Relaxed crystal structures

Li3MnCr2O6 (P-1), relaxed in r2SCAN+U:
{"group": "P-1", "cell": {"a": 2.932, "b": 5.913, "c": 6.503, "alpha": 102.76, "beta": 102.66, "gamma": 92.82}, "sites": [["Li", "1a", 0, 0, 0], ["Li", "2i", 0.302, 0.6761, 0.6697], ["Mn", "1c", 0, 0.5, 0], ["Cr", "2i", 0.3541, 0.1643, 0.6686], ["O", "2i", 0.1232, 0.6023, 0.3209], ["O", "2i", 0.1758, 0.0709, 0.345], ["O", "2i", 0.4586, 0.7455, 0.0094]]}

Mn2O3 (R-3), relaxed in HSE06:
{"group": "R-3", "cell": {"a": 4.976, "c": 14.235}, "sites": [["Mn", "6c", 0, 0, 0.3638], ["Mn", "6c", 0, 0, 0.1605], ["O", "18f", 0.3206, 0.0341, 0.241]]}

LiMn5O6 (C222), relaxed in r2SCAN+U:
{"group": "C222", "cell": {"a": 4.913, "b": 12.396, "c": 4.822}, "sites": [["Mn", "2a", 0, 0, 0], ["Li", "2c", 0.5, 0, 0.5], ["Mn", "4g", 0, 0.3399, 0], ["Mn", "4h", 0, 0.1573, 0.5], ["O", "8l", 0.2475, 0.0703, 0.2448], ["O", "4k", 0.25, 0.25, 0.7485]]}
